Relaxed structures: Fm-3m Pt(111) on Pbam Y4C5(010)

7 cells of Pt(111) on 2 of Y4C5(010), with [12-3] along [001]; the film is strained by +3.0% and −0.5% in the plane and −1.4% along its normal. The learned potential PET-MAD placed the film on the substrate, for up to three pairs of terminations. DFT then relaxed up to 6 Å on each side of the interface, with the rest of the substrate held and the rest of the film rigid, and the same atoms of each slab alone.

The interface (20 C, 42 Pt and 16 Y atoms), relaxed in r2SCAN+rVV10:
78
Lattice="-7.3226 0 0 -3.6613 -6.5671 0 0 0 38.4" pbc="T T F"
Y -5.496 -1.56 7.57
Y -1.835 -1.56 7.57
C -7.326 -0.076 8.069
C -3.664 -0.076 8.069
Y -9.153 -4.989 8.456
Y -5.492 -4.989 8.456
C -5.493 -2.556 9.77
C -1.832 -2.556 9.77
Y -7.322 -0.709 10.39
Y -3.66 -0.709 10.39
C -9.153 -5.609 10.734
C -5.491 -5.609 10.734
C -5.494 -2.372 11.097
C -1.833 -2.372 11.097
Y -7.322 -3.991 11.557
Y -3.661 -3.991 11.557
C -9.156 -5.906 12.035
C -5.495 -5.906 12.035
Y -5.485 -1.752 13.444
Y -1.839 -1.756 13.433
C -3.655 -3.353 13.877
C -7.317 -3.315 13.97
Y -9.186 -4.857 14.377
Y -5.448 -4.854 14.37
C -5.655 -0.415 15.502
C -1.627 -0.421 15.487
C -5.275 -1.429 16.18
C -2.011 -1.399 16.207
Y -7.312 -2.913 16.529
C -9.083 -4.591 16.775
C -5.545 -4.608 16.779
Y -3.647 -2.996 16.96
Y -7.308 -6.348 17.305
Y -3.643 -6.274 17.368
C -9.067 -4.532 18.117
C -5.558 -4.529 18.116
Pt -6.53 -1.888 19.315
Pt -1.697 -3.037 19.445
Pt -9.29 -5.928 19.621
Pt -4.246 -4.118 19.615
Pt -3.861 -1.395 19.566
Pt -6.841 -4.71 19.661
Pt -1.375 -0.318 19.67
Pt -7.989 -1.841 21.84
Pt -6.468 -6.498 21.924
Pt -3.776 -5.625 21.892
Pt -8.455 -4.603 21.913
Pt -3.25 -2.812 21.884
Pt -5.382 -0.912 21.861
Pt -5.843 -3.652 21.956
Pt -8.002 -6.202 24.146
Pt -5.374 -5.271 24.144
Pt -2.766 -4.34 24.136
Pt -7.464 -3.375 24.149
Pt -2.229 -1.516 24.121
Pt -6.945 -0.584 24.127
Pt -4.832 -2.432 24.151
Pt -9.568 -5.886 26.348
Pt -6.953 -4.948 26.348
Pt -4.338 -4.01 26.348
Pt -1.723 -3.071 26.348
Pt -6.43 -2.133 26.348
Pt -3.815 -1.195 26.348
Pt -1.2 -0.257 26.348
Pt -6.442 -6.502 28.561
Pt -3.827 -5.564 28.561
Pt -8.535 -4.626 28.561
Pt -5.919 -3.688 28.561
Pt -3.304 -2.749 28.561
Pt -8.011 -1.811 28.561
Pt -5.396 -0.873 28.561
Pt -8.022 -6.181 30.814
Pt -5.407 -5.242 30.814
Pt -2.792 -4.304 30.814
Pt -7.499 -3.366 30.814
Pt -4.884 -2.428 30.814
Pt -2.269 -1.49 30.814
Pt -6.976 -0.552 30.814

The slab of Pbam Y4C5(010) alone (20 C and 16 Y atoms), relaxed in r2SCAN+rVV10:
36
Lattice="-7.3226 0 0 -3.6613 -6.5671 0 0 0 24" pbc="T T F"
Y -5.496 -1.56 6.801
Y -1.835 -1.56 6.801
C -7.326 -0.076 7.299
C -3.664 -0.076 7.299
Y -9.153 -4.989 7.687
Y -5.492 -4.989 7.687
C -5.493 -2.556 9.001
C -1.832 -2.556 9.001
Y -7.322 -0.709 9.62
Y -3.66 -0.709 9.62
C -9.153 -5.609 9.964
C -5.491 -5.609 9.964
C -5.494 -2.372 10.328
C -1.833 -2.372 10.328
Y -7.322 -3.991 10.787
Y -3.661 -3.991 10.787
C -9.156 -5.906 11.265
C -5.495 -5.906 11.265
Y -5.517 -1.721 12.631
Y -1.807 -1.72 12.632
C -3.661 -3.28 13.149
C -7.324 -3.308 13.231
Y -9.156 -4.943 13.609
Y -5.489 -4.944 13.609
C -5.49 -0.567 14.966
C -1.829 -0.564 14.969
Y -3.66 -2.636 15.421
Y -7.323 -2.79 15.653
C -9.252 -4.284 15.969
C -5.397 -4.287 15.966
C -5.491 -1.02 16.195
C -1.826 -1.024 16.196
Y -3.658 -5.971 16.687
Y -7.315 -6.08 16.961
C -9.011 -4.489 17.225
C -5.613 -4.486 17.228

The strained slab of Fm-3m Pt(111) alone (42 Pt atoms), relaxed in r2SCAN+rVV10:
42
Lattice="-7.3226 0 0 -3.6613 -6.5671 0 0 0 25.6" pbc="T T F"
Pt -9.461 -5.903 7.23
Pt -6.845 -4.964 7.229
Pt -4.228 -4.024 7.23
Pt -8.936 -3.087 7.229
Pt -6.322 -2.15 7.228
Pt -3.706 -1.21 7.229
Pt -1.092 -0.272 7.23
Pt -6.348 -6.518 9.482
Pt -3.733 -5.579 9.481
Pt -8.441 -4.642 9.481
Pt -5.825 -3.704 9.482
Pt -3.209 -2.765 9.483
Pt -7.918 -1.827 9.481
Pt -5.303 -0.89 9.481
Pt -7.945 -6.192 11.694
Pt -5.33 -5.254 11.694
Pt -2.714 -4.316 11.694
Pt -7.422 -3.378 11.694
Pt -4.806 -2.439 11.694
Pt -2.191 -1.501 11.694
Pt -6.898 -0.564 11.693
Pt -9.536 -5.865 13.906
Pt -6.921 -4.927 13.906
Pt -4.306 -3.989 13.906
Pt -9.013 -3.051 13.906
Pt -6.398 -2.113 13.906
Pt -3.783 -1.175 13.906
Pt -1.168 -0.236 13.906
Pt -6.41 -6.481 16.119
Pt -3.795 -5.543 16.119
Pt -8.502 -4.605 16.119
Pt -5.887 -3.667 16.119
Pt -3.272 -2.729 16.119
Pt -7.98 -1.791 16.119
Pt -5.364 -0.853 16.119
Pt -7.99 -6.16 18.372
Pt -5.375 -5.222 18.372
Pt -2.76 -4.284 18.372
Pt -7.467 -3.345 18.372
Pt -4.852 -2.407 18.372
Pt -2.237 -1.469 18.372
Pt -6.944 -0.531 18.372

The interface (20 C, 42 Pt and 16 Y atoms), relaxed in r2SCAN+rVV10:
78
Lattice="-7.3226 0 0 -3.6613 -6.5671 0 0 0 38.4" pbc="T T F"
C -5.495 -2.232 7.33
C -1.833 -2.232 7.33
Y -7.328 -0.622 7.767
Y -3.667 -0.622 7.767
C -9.156 -5.583 8.211
C -5.495 -5.583 8.211
C -5.498 -2.227 8.626
C -1.837 -2.227 8.626
Y -7.326 -3.907 8.962
Y -3.664 -3.907 8.962
C -9.156 -5.927 9.489
C -5.495 -5.927 9.489
Y -5.495 -1.661 10.932
Y -1.833 -1.661 10.932
C -7.325 -3.291 11.365
C -3.664 -3.291 11.365
Y -9.153 -4.885 11.892
Y -5.492 -4.885 11.892
C -5.492 -0.727 13.263
C -1.824 -0.741 13.278
Y -7.328 -2.543 13.713
Y -3.658 -2.546 13.718
C -9.148 -4.177 14.199
C -5.498 -4.183 14.235
C -5.509 -0.876 14.575
C -1.808 -0.867 14.6
Y -7.305 -5.862 14.986
Y -3.657 -5.813 15.01
C -9.15 -3.677 15.424
C -5.501 -3.81 15.498
Y -5.625 -1.565 16.923
Y -1.87 -1.488 16.96
C -7.343 -6.483 17.184
C -3.533 -6.312 17.195
Y -8.933 -4.738 17.705
Y -5.341 -4.899 17.986
Pt -4.202 -0.504 19.109
Pt -7.727 -2.424 19.164
Pt -10.506 -6.486 19.251
Pt -5.211 -2.822 19.82
Pt -2.698 -3.664 19.955
Pt -7.157 -4.734 20.133
Pt -1.889 -0.493 20.093
Pt -4.637 -1.1 21.898
Pt -7.279 -0.277 21.961
Pt -8.943 -4.987 22.136
Pt -4.207 -4.042 22.133
Pt -6.756 -2.984 22.108
Pt -2.075 -2.19 22.182
Pt -6.254 -5.886 22.315
Pt -6.274 -1.509 24.327
Pt -7.895 -6.237 24.386
Pt -3.18 -5.294 24.367
Pt -5.762 -4.308 24.409
Pt -8.366 -3.42 24.381
Pt -3.692 -2.436 24.367
Pt -1.544 -0.621 24.399
Pt -9.449 -6.549 26.595
Pt -4.742 -5.611 26.595
Pt -7.357 -4.673 26.595
Pt -2.65 -3.735 26.595
Pt -5.265 -2.796 26.595
Pt -7.88 -1.858 26.595
Pt -3.173 -0.92 26.595
Pt -6.324 -5.933 28.808
Pt -8.939 -4.995 28.808
Pt -4.231 -4.057 28.808
Pt -6.846 -3.118 28.808
Pt -2.139 -2.18 28.808
Pt -4.754 -1.242 28.808
Pt -7.37 -0.304 28.808
Pt -7.904 -6.255 31.061
Pt -3.196 -5.316 31.061
Pt -5.811 -4.378 31.061
Pt -8.427 -3.44 31.061
Pt -3.719 -2.502 31.061
Pt -6.334 -1.564 31.061
Pt -1.627 -0.625 31.061
